Relaxed structures from a DFT study of an adatom of Zr on free-standing monolayer 1T-ZrS2

They can include metastable forms and reference structures, such as a clean host or a free molecule. Learned potentials proposed many of the starting structures, and made any amorphous part.

A slab (S72Zr37, charge +1, net moment 1 μB), relaxed in r2SCAN+rVV10:
109
Lattice="22.0701 0 0 -11.035 19.1132 0 0 0 19" pbc="T T F"
S 1.846 1.064 7.532
S 5.532 1.066 7.542
S 20.226 1.06 7.529
S -1.84 7.427 7.548
S 1.844 7.427 7.548
S -3.681 10.616 7.545
S 0.003 10.617 7.543
S 3.686 10.618 7.55
S 11.038 10.603 7.544
S -5.521 13.806 7.544
S -1.838 13.807 7.545
S 1.845 13.808 7.549
S 9.197 13.795 7.533
S 12.88 13.791 7.518
S -7.344 16.99 7.518
S 7.356 16.993 7.533
S 11.03 16.991 7.535
S 9.198 1.068 7.576
S 12.875 1.067 7.58
S 16.533 1.073 7.55
S -0.001 4.236 7.554
S 3.685 4.24 7.557
S 7.363 4.243 7.576
S 11.037 4.247 7.589
S 14.709 4.244 7.581
S 18.385 4.239 7.562
S 5.525 7.429 7.559
S 9.203 7.43 7.577
S 12.87 7.428 7.577
S 16.547 7.427 7.56
S 7.367 10.617 7.56
S 14.707 10.612 7.554
S 5.528 13.81 7.557
S -3.675 16.998 7.553
S 0.003 16.997 7.56
S 3.684 16.998 7.564
Zr 0.001 0.039 8.908
Zr 3.735 0.02 8.939
Zr 18.327 0.039 8.933
Zr 11.045 12.685 8.94
Zr -9.168 15.91 8.905
Zr 9.164 15.905 8.91
Zr 11.033 0.003 9.011
Zr -1.846 3.203 8.992
Zr 1.851 3.197 8.99
Zr 5.524 3.197 9.017
Zr 9.197 3.188 9.027
Zr 12.869 3.189 9.031
Zr 16.543 3.208 9.025
Zr -3.678 6.38 8.991
Zr 0.004 6.375 8.983
Zr 3.682 6.374 8.993
Zr 7.36 6.37 9.008
Zr 11.034 6.369 9.027
Zr 14.71 6.373 9.012
Zr 9.19 9.547 9.019
Zr 12.884 9.544 9.014
Zr -5.512 9.555 8.989
Zr -1.835 9.557 8.981
Zr 1.84 9.557 8.983
Zr 5.517 9.55 8.994
Zr -7.348 12.731 8.979
Zr -3.674 12.74 8.979
Zr 0.001 12.739 8.982
Zr 3.677 12.738 8.984
Zr 7.35 12.725 8.995
Zr -5.505 15.925 8.978
Zr -1.836 15.924 8.989
Zr 1.832 15.923 8.993
Zr 5.5 15.925 8.995
Zr -3.661 19.111 9.013
Zr 3.654 19.11 9.025
S 0.001 2.086 10.427
S 3.676 2.112 10.427
S 18.395 2.111 10.431
S -1.834 5.302 10.432
S 1.836 5.303 10.43
S 5.511 5.313 10.448
S -3.673 8.497 10.43
S 0.001 8.493 10.423
S 3.676 8.496 10.431
S 7.35 8.498 10.449
S 14.723 8.501 10.448
S -5.52 11.687 10.425
S -1.839 11.68 10.422
S 1.841 11.68 10.424
S 5.521 11.685 10.433
S 9.206 11.688 10.43
S 12.872 11.691 10.427
S -7.387 14.884 10.419
S -3.686 14.865 10.424
S 0 14.86 10.43
S 3.686 14.865 10.434
S 7.391 14.884 10.43
S -5.528 18.049 10.426
S -1.84 18.04 10.447
S 5.531 18.056 10.431
S 7.35 2.116 10.455
S 11.034 2.117 10.465
S 14.72 2.12 10.461
S 9.191 5.312 10.463
S 12.88 5.313 10.465
S 16.562 5.317 10.452
S 11.038 8.504 10.457
S 11.037 14.786 10.504
S 1.837 18.04 10.452
S -9.124 18.091 10.503
S 9.128 18.092 10.497
Zr 11.042 16.989 11.482

A slab (S72Zr37, charge +2, net moment 2 μB), relaxed in HSE06:
109
Lattice="22.0655 0 0 -11.0328 19.1093 0 0 0 19" pbc="T T F"
S 1.844 1.115 7.496
S 5.515 1.093 7.535
S 9.198 1.081 7.532
S 12.876 1.073 7.542
S 16.553 1.059 7.526
S 20.196 1.081 7.55
S 18.393 4.246 7.528
S 14.682 4.264 7.523
S 16.542 7.423 7.544
S -3.672 10.603 7.533
S 14.696 10.603 7.534
S -5.52 13.792 7.504
S -1.829 13.795 7.525
S 12.844 13.786 7.537
S -7.37 16.994 7.508
S -3.672 16.994 7.502
S 0.014 16.988 7.53
S 10.989 16.954 7.497
S -0.004 4.252 7.561
S 3.71 4.295 7.553
S 7.347 4.271 7.586
S 11.025 4.262 7.564
S -1.834 7.419 7.561
S 1.855 7.427 7.601
S 5.514 7.437 7.623
S 9.179 7.441 7.611
S 12.855 7.431 7.566
S 0.007 10.607 7.561
S 3.688 10.61 7.602
S 7.35 10.616 7.624
S 11.008 10.612 7.589
S 9.169 13.75 7.556
S 1.85 13.799 7.56
S 5.529 13.79 7.601
S 3.691 16.989 7.559
S 7.351 16.986 7.561
Zr -10.943 19.058 8.74
Zr -1.849 3.22 8.945
Zr 16.475 3.229 8.889
Zr 1.948 3.284 8.904
Zr -7.341 12.723 8.939
Zr -3.672 12.739 8.947
Zr 9.164 15.78 8.908
Zr -5.5 15.915 8.91
Zr -1.835 15.92 8.946
Zr -3.656 19.105 8.936
Zr 7.319 19.1 8.939
Zr 14.687 0.011 8.974
Zr 5.564 3.185 9.029
Zr 9.201 3.192 8.988
Zr 12.843 3.185 8.997
Zr -0.005 6.395 8.996
Zr 11.027 6.373 9.023
Zr 14.696 6.395 8.999
Zr 18.367 6.385 8.975
Zr 12.869 9.545 8.99
Zr -5.514 9.561 8.962
Zr -1.845 9.561 8.984
Zr 1.825 9.571 9.01
Zr -0.007 12.743 8.98
Zr 3.657 12.743 9.009
Zr 11.057 12.698 9.033
Zr -9.158 15.882 8.955
Zr 1.83 15.927 8.981
Zr 5.491 15.916 8.995
Zr -7.301 19.1 8.954
Zr -0.004 19.105 8.959
Zr 3.698 6.422 9.071
Zr 7.365 6.375 9.059
Zr 9.195 9.544 9.06
Zr 5.515 9.556 9.054
Zr 7.32 12.696 9.073
S -9.239 18.074 10.328
S 3.656 2.119 10.386
S 7.363 2.097 10.421
S 11.03 2.111 10.416
S 14.717 2.138 10.394
S -1.852 5.276 10.427
S 1.825 5.269 10.437
S 12.881 5.303 10.43
S 16.54 5.295 10.396
S -3.688 8.489 10.409
S -0.018 8.488 10.436
S 14.72 8.502 10.418
S -5.518 11.687 10.385
S -1.854 11.685 10.404
S 1.82 11.689 10.438
S 12.899 11.685 10.424
S -7.35 14.873 10.373
S -3.69 14.871 10.368
S -0.013 14.873 10.402
S 3.673 14.882 10.435
S 7.381 14.895 10.438
S 11.026 14.885 10.388
S -5.522 18.04 10.372
S -1.847 18.046 10.383
S 1.837 18.059 10.406
S 5.538 18.077 10.424
S 0.046 2.081 10.473
S 18.281 2.182 10.484
S 5.514 5.294 10.472
S 9.204 5.291 10.457
S 3.658 8.506 10.486
S 7.352 8.494 10.489
S 11.053 8.493 10.458
S 5.495 11.689 10.486
S 9.205 11.687 10.474
S 9.251 18.032 10.474
Zr 20.186 1.089 11.504

A slab (S72Zr37, charge +2), relaxed in HSE06:
109
Lattice="22.0655 0 0 -11.0328 19.1093 0 0 0 19" pbc="T T F"
S 1.877 1.084 7.428
S 20.189 1.083 7.426
S 11.033 16.943 7.428
S 5.578 1.117 7.524
S 16.488 1.117 7.523
S 0 4.232 7.514
S 3.757 4.274 7.523
S 18.31 4.272 7.522
S -1.852 7.425 7.547
S 1.854 7.425 7.548
S 0.001 10.614 7.539
S 9.211 13.719 7.522
S 12.855 13.721 7.523
S -5.529 13.793 7.548
S -1.84 13.803 7.539
S 1.841 13.802 7.539
S 5.529 13.792 7.548
S -7.368 16.994 7.517
S -3.676 17.002 7.549
S 3.676 17.002 7.548
S 7.367 16.994 7.514
S 9.199 1.088 7.595
S 12.867 1.088 7.595
S 7.377 4.26 7.622
S 11.033 4.262 7.643
S 14.689 4.259 7.621
S 5.542 7.423 7.596
S 9.208 7.424 7.643
S 12.859 7.424 7.642
S 16.524 7.423 7.593
S -3.69 10.609 7.554
S 3.691 10.609 7.555
S 7.375 10.599 7.595
S 11.033 10.591 7.621
S 14.69 10.599 7.594
S 0 17.002 7.555
Zr 0 0.001 8.773
Zr 3.772 0.069 8.814
Zr 18.294 0.069 8.813
Zr 1.947 3.233 8.812
Zr 20.121 3.232 8.813
Zr 9.207 15.807 8.812
Zr 12.858 15.809 8.815
Zr 11.033 -0.001 9.001
Zr -3.681 6.411 9.01
Zr 0 6.375 8.961
Zr 3.682 6.412 9.013
Zr -5.514 9.556 8.999
Zr -1.832 9.563 8.968
Zr 1.833 9.563 8.969
Zr 5.515 9.556 9.002
Zr -7.321 12.716 9.011
Zr -3.667 12.742 8.969
Zr 0 12.74 8.976
Zr 3.668 12.741 8.969
Zr 7.321 12.716 9.012
Zr -5.513 15.923 8.964
Zr -1.835 15.916 8.97
Zr 1.835 15.915 8.969
Zr 5.512 15.922 8.961
Zr -3.639 19.092 9.012
Zr 3.64 19.092 9.011
Zr 5.578 3.22 9.059
Zr 9.212 3.19 9.069
Zr 12.854 3.19 9.068
Zr 16.489 3.22 9.057
Zr 7.369 6.383 9.069
Zr 11.033 6.37 9.104
Zr 14.698 6.383 9.067
Zr 9.189 9.537 9.068
Zr 12.877 9.537 9.067
Zr 11.034 12.668 9.058
S -0.001 2.129 10.404
S 3.638 2.102 10.355
S 18.428 2.101 10.355
S -1.837 5.255 10.365
S 1.837 5.255 10.366
S -3.662 8.5 10.432
S 0 8.477 10.4
S 3.662 8.5 10.434
S -5.502 11.688 10.433
S -1.838 11.678 10.405
S 1.838 11.679 10.406
S 5.503 11.688 10.434
S -7.401 14.89 10.367
S -3.691 14.871 10.4
S 0 14.862 10.405
S 3.692 14.872 10.4
S 7.401 14.891 10.365
S 11.032 14.908 10.355
S -9.192 18.047 10.408
S -1.84 18.031 10.434
S 1.841 18.031 10.433
S 9.188 18.045 10.405
S -5.563 18.074 10.367
S 5.564 18.073 10.365
S 7.347 2.104 10.472
S 11.034 2.098 10.484
S 14.72 2.104 10.471
S 5.496 5.311 10.472
S 9.185 5.303 10.513
S 12.882 5.303 10.512
S 16.571 5.311 10.47
S 7.334 8.506 10.484
S 11.034 8.504 10.512
S 14.733 8.506 10.483
S 9.182 11.695 10.471
S 12.885 11.695 10.471
Zr 22.062 0.001 11.574

A slab (S72Zr37, charge +2), relaxed in HSE06:
109
Lattice="22.0655 0 0 -11.0328 19.1093 0 0 0 19" pbc="T T F"
S 1.847 1.102 7.492
S 5.508 1.078 7.512
S 9.194 1.08 7.505
S 12.879 1.079 7.524
S 16.533 1.104 7.504
S 20.221 1.092 7.546
S -0.023 4.272 7.549
S 3.692 4.298 7.529
S 14.693 4.297 7.544
S -5.526 13.781 7.549
S -1.841 13.782 7.543
S -7.375 16.984 7.536
S -3.682 16.984 7.507
S 0.002 16.985 7.511
S 3.692 16.987 7.544
S 7.392 16.953 7.544
S 10.989 16.952 7.539
S 7.355 4.281 7.556
S 11.035 4.281 7.563
S 18.401 4.272 7.556
S -1.843 7.432 7.589
S 1.843 7.437 7.595
S 5.521 7.45 7.607
S 12.866 7.448 7.615
S 16.539 7.435 7.602
S 9.194 7.458 7.628
S -3.677 10.598 7.589
S -0.007 10.599 7.587
S 3.688 10.605 7.606
S 14.696 10.602 7.609
S 9.192 13.724 7.595
S 1.844 13.783 7.552
S 5.542 13.778 7.607
S 12.841 13.776 7.605
S 7.364 10.621 7.653
S 11.022 10.619 7.655
Zr -10.933 19.068 8.763
Zr 7.25 19.069 8.769
Zr 7.371 0.007 8.928
Zr 11.013 0.007 8.934
Zr 1.88 3.283 8.889
Zr 16.504 3.283 8.906
Zr 9.193 15.723 8.931
Zr -5.497 15.921 8.935
Zr -1.841 15.919 8.945
Zr 1.815 15.921 8.942
Zr 3.736 0.011 8.97
Zr 14.648 0.012 8.985
Zr 5.535 3.189 8.982
Zr 9.192 3.196 8.961
Zr 12.849 3.19 8.996
Zr -3.673 6.361 8.997
Zr -0.009 6.361 8.99
Zr 3.688 6.402 9.033
Zr 7.359 6.367 9.04
Zr 11.025 6.367 9.046
Zr 14.696 6.402 9.045
Zr -1.841 9.55 9.042
Zr -5.499 9.552 9.031
Zr 1.817 9.552 9.025
Zr -7.328 12.723 8.999
Zr -3.67 12.735 8.992
Zr -0.012 12.735 8.992
Zr 3.646 12.723 9
Zr -9.142 15.89 8.991
Zr 5.461 15.89 8.995
Zr 20.224 3.149 9.053
Zr 5.507 9.54 9.06
Zr 9.192 9.534 9.105
Zr 12.877 9.54 9.065
Zr 7.311 12.677 9.115
Zr 11.074 12.677 9.114
S 3.683 2.131 10.366
S 7.36 2.108 10.388
S 11.019 2.107 10.394
S 14.701 2.13 10.381
S 1.834 5.272 10.431
S 5.509 5.289 10.443
S 16.553 5.276 10.444
S -5.509 11.696 10.446
S -1.841 11.694 10.442
S 1.827 11.693 10.445
S -7.344 14.889 10.419
S -3.68 14.885 10.392
S -0.004 14.883 10.394
S 3.663 14.886 10.423
S 7.373 14.908 10.443
S 11.014 14.909 10.441
S -9.236 18.089 10.353
S -5.511 18.053 10.38
S -1.844 18.055 10.369
S 1.826 18.052 10.389
S 5.555 18.087 10.361
S 0.137 2.11 10.475
S 18.253 2.109 10.484
S -1.838 5.273 10.468
S 9.19 5.28 10.451
S 12.873 5.291 10.454
S -3.679 8.478 10.461
S -0.001 8.476 10.457
S 3.661 8.488 10.479
S 7.339 8.477 10.501
S 11.043 8.479 10.505
S 14.723 8.492 10.487
S 5.479 11.684 10.501
S 9.192 11.683 10.526
S 12.906 11.686 10.502
S 9.195 18.17 10.494
Zr 20.231 1.214 11.508

A slab (S72Zr37, charge +1, net moment 3 μB), relaxed in HSE06:
109
Lattice="22.0655 0 0 -11.0328 19.1093 0 0 0 19" pbc="T T F"
S 1.832 1.062 7.534
S 5.531 1.069 7.531
S 16.535 1.07 7.532
S 20.234 1.062 7.534
S 0 4.238 7.55
S 3.681 4.242 7.548
S 18.385 4.241 7.549
S -1.838 7.429 7.543
S 1.839 7.429 7.543
S 5.519 7.43 7.545
S 16.547 7.43 7.545
S -3.679 10.618 7.543
S 0 10.617 7.541
S 3.68 10.618 7.543
S 7.361 10.616 7.549
S 11.033 10.6 7.531
S 14.705 10.616 7.549
S -1.841 13.802 7.544
S 1.841 13.802 7.544
S 9.19 13.807 7.534
S 12.876 13.807 7.534
S -7.358 16.979 7.535
S -3.68 16.991 7.549
S 0 16.988 7.546
S 3.68 16.991 7.55
S 7.358 16.979 7.535
S 9.193 1.064 7.555
S 12.874 1.064 7.555
S 7.357 4.244 7.554
S 11.033 4.246 7.56
S 14.709 4.243 7.555
S 9.198 7.432 7.554
S 12.869 7.431 7.554
S -5.523 13.806 7.55
S 5.524 13.806 7.551
S 11.033 16.986 7.569
Zr 3.728 0.029 8.904
Zr 18.338 0.029 8.904
Zr 11.033 12.682 8.905
Zr 0 0.025 8.954
Zr 11.033 0.003 8.978
Zr -1.847 3.196 8.976
Zr 1.848 3.195 8.975
Zr 5.523 3.203 8.997
Zr 9.198 3.187 8.994
Zr 12.869 3.187 8.994
Zr 16.543 3.203 8.998
Zr -3.676 6.376 8.973
Zr 0 6.372 8.974
Zr 3.676 6.376 8.973
Zr 7.358 6.368 8.977
Zr 11.033 6.366 8.994
Zr 14.708 6.368 8.978
Zr 9.182 9.54 8.997
Zr 12.884 9.54 8.997
Zr -5.51 9.552 8.974
Zr -1.836 9.556 8.973
Zr 1.837 9.556 8.973
Zr 5.51 9.552 8.974
Zr -3.675 12.738 8.974
Zr 0 12.737 8.974
Zr 3.676 12.738 8.974
Zr 7.35 12.726 8.976
Zr 14.715 12.726 8.976
Zr -9.172 15.912 8.954
Zr -5.503 15.926 8.977
Zr -1.834 15.92 8.974
Zr 1.834 15.92 8.974
Zr 5.503 15.927 8.977
Zr 9.172 15.911 8.954
Zr -3.658 19.106 8.997
Zr 3.659 19.106 8.998
S 0.001 2.103 10.421
S 3.681 2.111 10.4
S 7.353 2.122 10.421
S 11.033 2.119 10.422
S 14.714 2.122 10.422
S 18.385 2.111 10.401
S -1.838 5.303 10.409
S 1.839 5.304 10.409
S 5.513 5.314 10.417
S 9.19 5.311 10.422
S 12.876 5.311 10.422
S 16.553 5.314 10.417
S -3.676 8.494 10.408
S 0 8.492 10.407
S 3.677 8.494 10.408
S 7.349 8.493 10.417
S 11.033 8.497 10.421
S 14.717 8.493 10.417
S -5.52 11.68 10.41
S -1.84 11.678 10.407
S 1.84 11.678 10.407
S 5.52 11.68 10.41
S 9.207 11.681 10.4
S 12.859 11.681 10.4
S -7.373 14.873 10.422
S -3.681 14.865 10.41
S 0 14.861 10.409
S 3.682 14.865 10.41
S 7.373 14.873 10.422
S -1.835 18.042 10.418
S 1.836 18.042 10.418
S -5.525 18.057 10.401
S 5.526 18.057 10.401
S 11.033 14.766 10.493
S -9.11 18.096 10.493
S 9.111 18.095 10.494
Zr 11.034 16.986 11.469

A slab (S72Zr37, charge +1, net moment 1 μB), relaxed in HSE06:
109
Lattice="22.0655 0 0 -11.0328 19.1093 0 0 0 19" pbc="T T F"
S 1.837 1.06 7.549
S 5.529 1.067 7.545
S 16.531 1.072 7.546
S 20.232 1.056 7.545
S -3.679 10.616 7.549
S 0.003 10.615 7.547
S 11.035 10.603 7.546
S -1.839 13.802 7.549
S 9.194 13.803 7.55
S 12.875 13.796 7.534
S -7.349 16.985 7.534
S 7.362 16.984 7.546
S 11.027 16.99 7.549
S 9.194 1.065 7.568
S 12.874 1.065 7.571
S 0 4.234 7.561
S 3.682 4.239 7.562
S 7.358 4.242 7.569
S 11.034 4.246 7.577
S 14.709 4.243 7.571
S 18.385 4.238 7.562
S -1.837 7.426 7.551
S 1.841 7.426 7.553
S 5.52 7.43 7.558
S 9.199 7.432 7.57
S 12.869 7.43 7.568
S 16.547 7.428 7.556
S 3.684 10.617 7.553
S 7.364 10.618 7.563
S 14.705 10.613 7.557
S -5.521 13.804 7.552
S 1.844 13.803 7.551
S 5.528 13.808 7.563
S -3.677 16.992 7.556
S 0.003 16.99 7.557
S 3.684 16.993 7.563
Zr 0.001 0.02 8.948
Zr 3.729 0.018 8.925
Zr 18.327 0.036 8.915
Zr 11.043 12.688 8.925
Zr -9.182 15.917 8.936
Zr 9.177 15.913 8.947
Zr 11.03 0.003 8.993
Zr -1.846 3.197 8.989
Zr 1.849 3.193 8.991
Zr 5.521 3.198 9.011
Zr 9.195 3.187 9.009
Zr 12.867 3.188 9.012
Zr 16.541 3.209 9.015
Zr -3.675 6.378 8.982
Zr 0.003 6.371 8.982
Zr 3.679 6.374 8.987
Zr 7.359 6.368 8.991
Zr 11.032 6.368 9.009
Zr 14.707 6.371 8.993
Zr 9.186 9.545 9.012
Zr 12.884 9.542 9.007
Zr -5.51 9.555 8.981
Zr -1.835 9.555 8.979
Zr 1.839 9.555 8.981
Zr 5.514 9.551 8.987
Zr -7.349 12.732 8.978
Zr -3.674 12.737 8.98
Zr 0.001 12.736 8.979
Zr 3.678 12.736 8.982
Zr 7.352 12.727 8.993
Zr -5.507 15.923 8.978
Zr -1.836 15.92 8.981
Zr 1.833 15.919 8.983
Zr 5.503 15.925 8.991
Zr -3.66 19.105 9.007
Zr 3.653 19.105 9.015
S 0.001 2.092 10.429
S 3.681 2.111 10.415
S 7.352 2.118 10.435
S 11.032 2.117 10.438
S 14.714 2.122 10.438
S 18.386 2.109 10.414
S -1.837 5.302 10.42
S 1.838 5.303 10.421
S 5.513 5.313 10.43
S 9.19 5.31 10.438
S 12.877 5.312 10.438
S 16.555 5.316 10.432
S -3.674 8.494 10.416
S 0.001 8.491 10.413
S 3.676 8.494 10.419
S 7.349 8.493 10.431
S 11.036 8.498 10.436
S 14.719 8.496 10.429
S -5.519 11.682 10.414
S -1.838 11.678 10.412
S 1.841 11.678 10.414
S 5.52 11.681 10.422
S 9.207 11.681 10.416
S 12.866 11.685 10.413
S -7.38 14.877 10.418
S -3.682 14.863 10.414
S 0.001 14.859 10.416
S 3.683 14.864 10.421
S 7.383 14.878 10.43
S -5.524 18.049 10.412
S -1.836 18.039 10.429
S 1.835 18.039 10.432
S 5.528 18.057 10.415
S 11.036 14.77 10.514
S -9.111 18.092 10.513
S 9.115 18.093 10.505
Zr 11.038 16.984 11.466

A slab (S72Zr37, charge +1, net moment 1 μB), relaxed in HSE06:
109
Lattice="22.0655 0 0 -11.0328 19.1093 0 0 0 19" pbc="T T F"
S 1.835 1.056 7.546
S 5.535 1.072 7.545
S 16.538 1.067 7.546
S -0.001 10.615 7.55
S 11.033 10.603 7.546
S 9.193 13.797 7.536
S -7.361 16.985 7.546
S 7.352 16.986 7.536
S 11.04 16.99 7.546
S 9.193 1.065 7.568
S 12.875 1.065 7.567
S 20.229 1.06 7.55
S 0.001 4.235 7.563
S 3.682 4.238 7.562
S 7.358 4.243 7.568
S 11.034 4.246 7.574
S 14.71 4.242 7.569
S 18.385 4.238 7.563
S -1.838 7.426 7.554
S 1.838 7.426 7.553
S 5.52 7.428 7.555
S 9.199 7.431 7.567
S 12.868 7.432 7.569
S 16.547 7.429 7.557
S -3.681 10.618 7.554
S 3.679 10.617 7.551
S 7.363 10.613 7.557
S 14.703 10.617 7.562
S -5.526 13.806 7.563
S -1.843 13.801 7.553
S 1.841 13.801 7.551
S 5.522 13.804 7.554
S 12.872 13.803 7.55
S -3.682 16.993 7.561
S 0 16.989 7.555
S 3.679 16.993 7.557
Zr -0.001 0.018 8.948
Zr 3.741 0.036 8.917
Zr 18.336 0.02 8.928
Zr 11.025 12.683 8.927
Zr -9.178 15.914 8.948
Zr 9.185 15.918 8.935
Zr 11.037 0.002 8.99
Zr 1.847 3.195 8.989
Zr 5.527 3.209 9.013
Zr 9.201 3.188 9.009
Zr 12.871 3.187 9.008
Zr 16.545 3.199 9.012
Zr 20.219 3.192 8.991
Zr -3.677 6.374 8.986
Zr -0.001 6.371 8.986
Zr 3.676 6.378 8.981
Zr 7.36 6.37 8.99
Zr 11.035 6.367 9.008
Zr 14.709 6.368 8.99
Zr 9.182 9.54 9.007
Zr 12.883 9.542 9.012
Zr -5.512 9.551 8.986
Zr -1.837 9.554 8.983
Zr 1.837 9.555 8.981
Zr 5.512 9.555 8.98
Zr -3.677 12.737 8.986
Zr 0 12.736 8.981
Zr 3.676 12.738 8.984
Zr 7.352 12.732 8.979
Zr 14.713 12.728 8.991
Zr -5.502 15.925 8.989
Zr -1.832 15.918 8.981
Zr 1.838 15.919 8.981
Zr 5.509 15.924 8.979
Zr -3.651 19.105 9.013
Zr 3.66 19.105 9.008
S 0.001 2.092 10.429
S 3.682 2.11 10.414
S 7.354 2.122 10.436
S 11.034 2.117 10.436
S 14.713 2.119 10.436
S 18.386 2.111 10.417
S -1.837 5.303 10.422
S 1.84 5.302 10.42
S 5.513 5.316 10.43
S 9.19 5.311 10.436
S 12.876 5.31 10.436
S 16.553 5.314 10.431
S -3.676 8.493 10.419
S 0.001 8.491 10.416
S 3.677 8.493 10.416
S 7.348 8.494 10.428
S 11.031 8.496 10.435
S 14.718 8.492 10.43
S -5.519 11.68 10.422
S -1.839 11.678 10.416
S 1.84 11.678 10.415
S 5.522 11.681 10.416
S 9.201 11.683 10.414
S 12.861 11.681 10.416
S -7.381 14.878 10.428
S -3.682 14.865 10.42
S 0 14.861 10.416
S 3.684 14.864 10.416
S 7.382 14.878 10.419
S -1.833 18.039 10.43
S 1.837 18.039 10.428
S 5.525 18.049 10.414
S -5.525 18.056 10.414
S 11.031 14.769 10.515
S -9.112 18.094 10.504
S 9.112 18.091 10.515
Zr 11.03 16.983 11.464

A slab (S72Zr37, net moment 2 μB), relaxed in HSE06:
109
Lattice="22.0655 0 0 -11.0328 19.1093 0 0 0 19" pbc="T T F"
S 11.033 16.986 7.503
S 1.83 1.049 7.609
S 20.237 1.049 7.609
S 5.517 1.061 7.593
S 9.191 1.059 7.6
S 12.876 1.059 7.601
S 16.549 1.062 7.593
S 0 4.236 7.622
S 3.67 4.24 7.611
S 7.352 4.244 7.599
S 11.034 4.246 7.599
S 14.715 4.244 7.601
S 18.397 4.24 7.612
S -1.832 7.43 7.619
S 1.833 7.429 7.619
S 5.51 7.435 7.605
S 9.195 7.436 7.599
S 12.872 7.436 7.6
S 16.556 7.435 7.606
S -3.676 10.623 7.62
S 0 10.616 7.621
S 3.676 10.623 7.619
S 7.357 10.627 7.611
S 11.033 10.616 7.592
S 14.71 10.627 7.611
S -5.525 13.807 7.623
S -1.843 13.797 7.62
S 1.844 13.797 7.619
S 5.526 13.807 7.623
S 9.199 13.815 7.609
S 12.866 13.816 7.609
S -7.37 16.984 7.609
S -3.687 16.982 7.612
S 0.001 16.979 7.607
S 3.688 16.982 7.613
S 7.371 16.983 7.609
Zr 3.692 0.006 8.989
Zr 11.033 -0.001 9.024
Zr 18.374 0.008 8.986
Zr 1.833 3.16 9.046
Zr 5.512 3.189 9.041
Zr 9.194 3.185 9.031
Zr 12.873 3.185 9.032
Zr 16.555 3.19 9.043
Zr 20.235 3.16 9.047
Zr -3.673 6.365 9.041
Zr 3.674 6.365 9.041
Zr 7.355 6.37 9.023
Zr 11.033 6.371 9.031
Zr 14.712 6.371 9.024
Zr -5.518 9.561 9.042
Zr 5.519 9.56 9.041
Zr 9.189 9.558 9.041
Zr 12.878 9.558 9.041
Zr 11.034 12.725 8.988
Zr 7.373 12.756 9.047
Zr 14.692 12.759 9.047
Zr -5.542 15.93 9.047
Zr -1.845 15.923 9.041
Zr 1.845 15.923 9.042
Zr 5.541 15.93 9.048
Zr 9.26 15.962 9.036
Zr 12.802 15.965 9.038
Zr 11.033 19.032 9.036
Zr -3.676 19.102 9.041
Zr 3.676 19.102 9.043
Zr 0.001 6.36 9.059
Zr -1.84 9.554 9.052
Zr 1.84 9.554 9.051
Zr -3.686 12.744 9.061
Zr 0 12.741 9.052
Zr 3.686 12.744 9.059
S 0.001 2.08 10.489
S 3.686 2.122 10.469
S 7.356 2.124 10.467
S 11.033 2.122 10.463
S 14.711 2.124 10.468
S 18.381 2.12 10.47
S -1.841 5.296 10.48
S 1.843 5.297 10.48
S 5.521 5.31 10.469
S 9.193 5.309 10.462
S 12.873 5.309 10.463
S 16.546 5.31 10.471
S -3.682 8.49 10.477
S 0 8.491 10.485
S 3.682 8.49 10.476
S 7.356 8.489 10.469
S 11.033 8.493 10.467
S 14.71 8.489 10.47
S -5.528 11.681 10.48
S -1.84 11.679 10.486
S 1.841 11.679 10.485
S 5.528 11.68 10.48
S 9.2 11.672 10.47
S 12.866 11.672 10.47
S -7.392 14.884 10.49
S -3.686 14.872 10.48
S 0 14.868 10.477
S 3.686 14.871 10.481
S 7.394 14.884 10.49
S -1.835 18.05 10.47
S 1.836 18.05 10.471
S -5.514 18.056 10.47
S 5.516 18.056 10.47
S 11.032 14.736 10.597
S -9.083 18.112 10.597
S 9.087 18.109 10.597
Zr 11.035 16.985 11.497
